Relaxed structures from a DFT study of interstitial Ir in Si (Fd-3m)

They can include metastable forms and reference structures, such as a clean host or a free molecule. Learned potentials proposed many of the starting structures, and made any amorphous part.

A periodic cell (IrSi256, net moment 1 μB), relaxed in r2SCAN:
257
Lattice="-10.8885 10.8885 10.8885 10.8885 -10.8885 10.8885 10.8885 10.8885 -10.8885" pbc="T T T"
Si 9.523 9.533 -9.522
Si 10.884 8.167 -8.167
Si 8.163 10.891 -8.162
Si 6.809 9.522 -6.804
Si 12.249 9.522 -6.806
Si 6.829 14.945 -6.811
Si 5.445 5.446 -5.445
Si 10.891 5.449 -5.444
Si 8.169 8.163 -5.444
Si 5.452 10.878 -5.443
Si 4.085 4.086 -4.084
Si 9.531 4.091 -4.082
Si 6.804 6.806 -4.084
Si 12.253 6.806 -4.083
Si 4.081 9.528 -4.082
Si 9.53 9.525 -4.084
Si 6.81 12.242 -4.083
Si 4.097 14.951 -4.099
Si 5.445 2.726 -2.721
Si 16.332 2.722 -2.72
Si 2.723 5.445 -2.722
Si 8.164 5.448 -2.721
Si 13.613 5.438 -2.728
Si 5.442 8.166 -2.722
Si 10.89 8.165 -2.723
Si 2.72 10.886 -2.717
Si 8.17 10.884 -2.721
Si 5.449 13.602 -2.721
Si 2.732 16.286 -2.725
Si 4.082 1.372 -1.352
Si 14.972 1.362 -1.358
Si 20.411 1.362 -1.361
Si 1.361 4.093 -1.353
Si 6.806 4.086 -1.358
Si 12.255 4.057 -1.385
Si 17.689 4.085 -1.357
Si 4.084 6.806 -1.36
Si 9.527 6.808 -1.361
Si 1.36 9.526 -1.358
Si 6.805 9.526 -1.361
Si 4.083 12.247 -1.358
Si 1.362 14.955 -1.353
Si 4.073 17.689 -1.373
Si -0.005 0.016 0.014
Si 16.333 -0.001 -0.001
Si 2.722 2.732 0.008
Si 8.165 2.713 -0.005
Si 13.614 2.723 0.003
Si 19.052 2.722 0
Si 0 5.45 0.004
Si 5.447 5.449 0.004
Si 10.89 5.41 -0.041
Si 16.327 5.442 0.006
Si 2.722 8.165 0.001
Si 8.169 8.172 0.007
Si -0.001 10.889 0.001
Si 5.445 10.886 0.002
Si 2.721 13.601 0.01
Si 0.001 16.329 0
Si 2.72 19.052 -0.002
Si 12.256 1.341 1.347
Si 9.543 4.063 1.347
Si 12.246 6.778 1.293
Si 9.497 9.605 1.343
Si 9.525 -1.361 1.363
Si 1.363 1.369 1.369
Si 6.802 1.359 1.361
Si 17.691 1.362 1.361
Si -1.357 4.081 1.359
Si 4.084 4.09 1.367
Si 14.955 4.098 1.377
Si 1.361 6.808 1.364
Si 6.817 6.8 1.371
Si -1.363 9.53 1.362
Si 4.085 9.524 1.362
Si 1.361 12.242 1.368
Si 6.796 12.261 1.362
Si -1.36 14.969 1.361
Si 4.077 14.978 1.359
Si 1.357 17.695 1.361
Si 10.788 8.111 2.548
Si 5.442 -2.723 2.722
Si 10.886 -2.723 2.723
Si 16.331 -2.724 2.726
Si 2.718 -0.006 2.721
Si 8.161 -0.002 2.724
Si 13.614 -0.011 2.718
Si 0.001 2.725 2.727
Si 5.434 2.713 2.722
Si 10.89 2.686 2.704
Si 16.329 2.723 2.718
Si -2.717 5.438 2.72
Si 2.721 5.448 2.726
Si 8.169 5.398 2.712
Si -0.001 8.168 2.721
Si 5.446 8.163 2.724
Si -2.722 10.893 2.724
Si 2.723 10.882 2.726
Si 8.145 10.915 2.746
Si 0.001 13.61 2.723
Si 5.436 13.62 2.722
Si -2.722 16.331 2.721
Si 2.718 16.336 2.723
Si 13.582 5.469 2.75
Si 4.08 -4.081 4.083
Si 9.525 -4.082 4.083
Si 14.969 -4.082 4.086
Si 6.802 -1.363 4.084
Si 12.25 -1.364 4.083
Si 14.986 1.341 4.076
Si -1.352 1.354 4.085
Si 4.076 1.354 4.083
Si 9.525 1.355 4.086
Si 12.262 4.018 4.071
Si 1.361 4.086 4.086
Si 6.797 4.067 4.081
Si -1.361 6.806 4.079
Si 4.083 6.806 4.087
Si 9.428 6.835 4.05
Si -4.081 9.532 4.085
Si 1.361 9.522 4.083
Si 6.781 9.542 4.092
Si -1.36 12.252 4.084
Si 4.075 12.257 4.081
Si -4.083 14.973 4.083
Si 1.358 14.975 4.083
Si -1.361 17.692 4.083
Ir 11.738 7.394 4.594
Si 5.439 -5.439 5.443
Si 10.885 -5.44 5.447
Si 2.723 -2.72 5.445
Si 8.165 -2.722 5.443
Si 13.609 -2.723 5.446
Si 0.005 -0.005 5.445
Si 5.443 0 5.445
Si 10.888 -0.005 5.445
Si -2.708 2.708 5.447
Si 2.721 2.721 5.443
Si 8.163 2.721 5.446
Si 13.628 2.686 5.443
Si 10.892 5.333 5.44
Si -5.403 5.41 5.442
Si 0 5.449 5.442
Si 5.444 5.441 5.443
Si -2.722 8.165 5.442
Si 2.722 8.167 5.448
Si -5.43 10.917 5.438
Si -0.001 10.883 5.439
Si 5.43 10.904 5.449
Si -2.715 13.621 5.444
Si 2.717 13.614 5.442
Si 8.125 8.18 5.454
Si 9.52 -6.793 6.812
Si 6.804 -4.081 6.803
Si 12.25 -4.082 6.807
Si 4.082 -1.358 6.806
Si 9.527 -1.364 6.806
Si 1.359 1.363 6.804
Si 6.805 1.358 6.809
Si 12.246 1.355 6.808
Si -1.363 4.091 6.801
Si 4.083 4.08 6.804
Si 9.499 4.093 6.833
Si -4.084 6.808 6.805
Si 1.361 6.803 6.805
Si 6.782 6.813 6.815
Si -1.361 9.524 6.802
Si 4.077 9.533 6.809
Si 9.536 9.519 6.796
Si -6.788 9.605 6.835
Si 1.359 12.242 6.796
Si -4.071 12.264 6.806
Si 6.805 12.251 6.81
Si 4.085 14.969 6.801
Si 12.282 6.834 6.904
Si 10.879 -8.146 8.182
Si 8.16 -5.437 8.173
Si 5.445 -2.721 8.162
Si 10.889 -2.722 8.167
Si 2.72 0.004 8.166
Si 8.165 -0.005 8.168
Si 0 2.733 8.158
Si 5.443 2.721 8.168
Si 10.886 2.721 8.169
Si -2.724 5.448 8.168
Si 2.723 5.443 8.166
Si 8.149 5.467 8.183
Si -5.451 8.172 8.164
Si -0.001 8.163 8.163
Si 5.431 8.172 8.176
Si 10.878 8.18 8.207
Si -2.723 10.884 8.162
Si 2.718 10.891 8.169
Si 8.172 10.881 8.161
Si -0.003 13.597 8.152
Si 4.09 -4.089 9.517
Si 9.529 -4.081 9.528
Si 1.358 -1.357 9.524
Si 6.804 -1.364 9.528
Si -1.362 1.376 9.515
Si 4.082 1.361 9.531
Si 9.523 1.358 9.527
Si -4.086 4.086 9.527
Si 1.361 4.084 9.527
Si 6.8 4.084 9.532
Si -1.361 6.806 9.528
Si 4.076 6.805 9.531
Si 9.517 6.813 9.55
Si -4.083 9.526 9.527
Si 1.36 9.522 9.523
Si 6.805 9.529 9.527
Si -1.362 12.242 9.522
Si -9.536 9.542 9.552
Si 2.728 -2.726 10.866
Si 8.171 -2.721 10.887
Si 0.006 0.028 10.874
Si 5.442 -0.004 10.89
Si -2.724 2.726 10.888
Si 2.724 2.727 10.89
Si 8.164 2.721 10.889
Si -5.449 5.449 10.885
Si 0.001 5.446 10.888
Si 5.442 5.448 10.891
Si -2.722 8.166 10.89
Si 2.718 8.164 10.89
Si 8.156 8.172 10.901
Si -5.447 10.886 10.887
Si -0.002 10.878 10.881
Si 6.816 -4.088 12.243
Si 4.088 -1.381 12.244
Si -1.361 4.086 12.247
Si -4.085 6.806 12.248
Si -6.807 9.524 12.247
Si 4.086 9.521 12.246
Si 1.367 1.366 12.253
Si 6.802 1.361 12.25
Si 4.082 4.09 12.25
Si 1.358 6.806 12.251
Si 6.801 6.805 12.256
Si 5.466 -2.726 13.604
Si 2.732 -0.017 13.601
Si 0.001 2.728 13.611
Si 5.442 2.727 13.608
Si -2.723 5.445 13.61
Si 2.72 5.448 13.612
Si 4.15 -4.11 14.975
Si 1.341 -1.267 14.991
Si -1.377 1.396 14.98
Si 4.079 1.366 14.966
Si -4.092 4.093 14.971
Si 1.359 4.09 14.974
Si -2.738 2.742 16.342
Si 2.721 2.728 16.331
Si 2.895 -2.778 16.433
Si -0.02 0.052 16.352
Si 1.352 1.396 17.709
Si 2.697 0.027 19.075

A periodic cell (IrSi256, charge -1), relaxed in r2SCAN:
257
Lattice="-10.8885 10.8885 10.8885 10.8885 -10.8885 10.8885 10.8885 10.8885 -10.8885" pbc="T T T"
Si 9.523 9.531 -9.524
Si 10.887 8.167 -8.167
Si 8.163 10.891 -8.164
Si 9.529 6.807 -6.805
Si 6.806 9.525 -6.803
Si 12.248 9.526 -6.805
Si 5.446 5.446 -5.444
Si 10.887 5.446 -5.443
Si 8.168 8.166 -5.444
Si 5.446 10.885 -5.444
Si 9.527 4.086 -4.081
Si 6.805 6.807 -4.082
Si 12.252 6.803 -4.081
Si 9.531 9.523 -4.082
Si 6.812 12.242 -4.083
Si 4.104 14.95 -4.1
Si 8.166 5.448 -2.718
Si 13.616 5.438 -2.725
Si 5.441 8.169 -2.724
Si 10.891 8.164 -2.719
Si 8.17 10.884 -2.722
Si 5.453 13.602 -2.722
Si 2.77 16.284 -2.702
Si 4.08 1.362 -1.36
Si 14.973 1.363 -1.359
Si 1.36 4.091 -1.355
Si 6.803 4.082 -1.363
Si 12.252 4.077 -1.367
Si 17.692 4.082 -1.359
Si 4.077 6.805 -1.368
Si 9.527 6.808 -1.355
Si 1.359 9.528 -1.361
Si 6.805 9.524 -1.363
Si 12.246 9.528 -1.355
Si 4.083 12.248 -1.359
Si 1.365 14.957 -1.356
Si -0.003 0.011 0.012
Si 2.721 2.725 0.003
Si 8.166 2.713 -0.009
Si 13.613 2.724 0.002
Si 19.056 2.715 -0.007
Si 0.001 5.449 0.003
Si 5.435 5.444 -0.007
Si 10.898 5.441 -0.009
Si 16.33 5.441 0.002
Si 2.72 8.166 -0.003
Si 8.167 8.176 0.005
Si 13.613 8.156 -0.009
Si -0.003 10.886 0.003
Si 5.446 10.887 -0.001
Si 10.879 10.887 0.005
Si 2.722 13.603 0.009
Si 0.003 16.329 -0.001
Si 9.544 4.062 1.34
Si 6.8 6.801 1.347
Si 9.527 -1.359 1.364
Si 1.36 1.367 1.369
Si 6.803 1.359 1.36
Si 12.252 1.355 1.355
Si 17.692 1.363 1.36
Si 4.08 4.084 1.362
Si 14.961 4.094 1.372
Si 1.36 6.809 1.364
Si 12.245 6.809 1.352
Si -1.364 9.527 1.364
Si 4.084 9.523 1.359
Si 9.52 9.534 1.38
Si 1.361 12.242 1.367
Si 6.803 12.251 1.364
Si -1.358 14.969 1.36
Si 4.082 14.973 1.364
Si 1.36 17.694 1.36
Si 5.446 -2.722 2.724
Si 10.887 -2.721 2.724
Si 16.329 -2.723 2.727
Si 2.72 -0.005 2.721
Si 8.166 0.004 2.726
Si 13.616 -0.003 2.716
Si 0.001 2.725 2.727
Si 5.435 2.714 2.722
Si 10.898 2.713 2.719
Si 16.33 2.724 2.719
Si 2.721 5.446 2.724
Si 8.146 5.396 2.674
Si 13.598 5.456 2.734
Si -0.002 8.167 2.724
Si 5.445 8.163 2.719
Si 10.884 8.17 2.686
Si -2.726 10.888 2.726
Si 2.723 10.883 2.724
Si 8.159 10.896 2.732
Si 0 13.608 2.724
Si 5.441 13.613 2.723
Si -2.717 16.334 2.721
Si 2.72 16.335 2.723
Si 9.388 6.765 4.043
Si 4.08 -4.08 4.084
Si 9.529 -4.083 4.085
Si 14.968 -4.083 4.087
Si 6.805 -1.36 4.085
Si 12.252 -1.359 4.081
Si -1.36 1.36 4.085
Si 4.077 1.354 4.083
Si 9.527 1.367 4.086
Si 14.977 1.355 4.081
Si -4.077 4.077 4.081
Si 1.36 4.086 4.087
Si 6.8 4.069 4.079
Si 12.245 4.074 4.087
Si -1.363 6.803 4.081
Si 4.084 6.806 4.084
Si 1.361 9.526 4.085
Si 6.782 9.542 4.085
Si -1.363 12.249 4.085
Si 4.075 12.255 4.084
Si -4.076 14.977 4.083
Si 1.357 14.974 4.084
Ir 11.283 7.772 5.05
Si 5.44 -5.439 5.443
Si 10.887 -5.445 5.445
Si 2.719 -2.722 5.446
Si 8.168 -2.722 5.444
Si 13.608 -2.721 5.445
Si 0 -0.002 5.445
Si 5.441 -0.002 5.447
Si 10.891 0.003 5.442
Si -2.72 2.719 5.444
Si 2.72 2.719 5.444
Si 13.613 2.713 5.434
Si -5.435 5.441 5.434
Si -0.002 5.446 5.445
Si 5.445 5.441 5.441
Si 10.884 5.408 5.448
Si -2.726 8.164 5.442
Si 2.723 8.167 5.445
Si 8.112 8.155 5.433
Si -0.001 10.887 5.444
Si 5.432 10.9 5.447
Si -2.72 13.614 5.447
Si 2.717 13.614 5.443
Si 8.167 2.727 5.454
Si -5.45 10.887 5.454
Si 9.523 -6.802 6.809
Si 6.806 -4.081 6.803
Si 12.248 -4.083 6.804
Si 4.08 -1.361 6.808
Si 9.531 -1.36 6.801
Si 14.968 -1.359 6.805
Si 1.359 1.361 6.806
Si 6.805 1.359 6.802
Si 12.247 1.367 6.806
Si -1.364 4.086 6.805
Si 4.084 4.081 6.801
Si 9.52 4.102 6.812
Si -4.089 6.808 6.806
Si 1.361 6.807 6.804
Si 6.782 6.806 6.82
Si -1.363 9.523 6.801
Si 4.079 9.531 6.809
Si 9.58 9.474 6.752
Si -4.081 12.249 6.802
Si 1.359 12.248 6.803
Si 6.816 12.239 6.807
Si -6.803 14.971 6.801
Si 4.088 14.966 6.803
Si 12.289 6.765 6.944
Si 8.199 10.855 8.133
Si 10.886 -8.154 8.178
Si 8.163 -5.442 8.169
Si 13.608 -5.446 8.161
Si 5.446 -2.722 8.163
Si 10.889 -2.722 8.165
Si 2.718 0 8.17
Si 8.17 0 8.162
Si 13.607 0.004 8.166
Si -0.003 2.725 8.164
Si 5.446 2.721 8.165
Si 10.879 2.727 8.165
Si -2.726 5.448 8.166
Si 2.723 5.446 8.161
Si 8.159 5.454 8.174
Si -5.45 8.176 8.165
Si -0.001 8.166 8.165
Si 5.432 8.168 8.178
Si 10.899 8.155 8.22
Si -2.723 10.884 8.162
Si 2.719 10.891 8.169
Si -5.444 13.609 8.165
Si 0 13.608 8.163
Si 5.451 13.603 8.165
Si 4.089 -4.086 9.521
Si 9.529 -4.081 9.526
Si 6.812 -1.361 9.52
Si -1.358 1.36 9.525
Si 4.083 1.363 9.526
Si 9.53 1.359 9.527
Si -4.082 4.082 9.529
Si 1.361 4.089 9.52
Si 6.803 4.086 9.529
Si -6.791 6.801 9.533
Si -1.362 6.807 9.527
Si 4.075 6.806 9.533
Si -4.081 9.524 9.527
Si 1.359 9.525 9.526
Si 6.816 9.529 9.517
Si -1.362 12.242 9.52
Si 9.525 12.239 9.517
Si 9.513 6.806 9.55
Si -9.529 9.542 9.55
Si 8.169 -2.722 10.886
Si 5.453 0 10.88
Si -2.721 2.72 10.888
Si 2.722 2.731 10.881
Si 8.167 2.721 10.887
Si -5.437 5.444 10.898
Si 0 5.446 10.886
Si 5.441 5.445 10.891
Si -8.163 8.163 10.888
Si -2.72 8.169 10.892
Si 2.717 8.165 10.892
Si 8.155 8.168 10.901
Si -5.444 10.887 10.887
Si 0 10.885 10.886
Si 5.451 10.887 10.881
Si 9.529 -6.81 12.244
Si 6.811 -4.086 12.244
Si 4.104 -1.378 12.228
Si 1.365 1.366 12.235
Si 6.807 1.363 12.249
Si -1.358 4.082 12.247
Si -6.803 9.523 12.249
Si 4.088 9.525 12.244
Si 4.082 4.086 12.251
Si -4.076 6.805 12.255
Si 1.357 6.806 12.252
Si 6.799 6.806 12.257
Si 8.169 -5.45 13.605
Si 5.453 -2.732 13.608
Si 2.77 0.02 13.562
Si 0.003 2.721 13.607
Si 5.451 2.731 13.611
Si -2.717 5.443 13.612
Si 2.72 5.445 13.613
Si 1.401 -1.222 14.932
Si 4.092 -4.079 14.976
Si 6.799 -1.361 14.974
Si -1.376 1.384 14.973
Si 4.097 1.366 14.968
Si -4.089 4.091 14.972
Si 1.36 4.082 14.972
Si 2.758 -2.718 16.337
Si 0.011 0.054 16.322
Si -2.734 2.734 16.335
Si 2.725 2.721 16.33
Si 4.064 -1.354 17.701
Si 1.359 1.384 17.708
Si 2.712 0.007 19.062
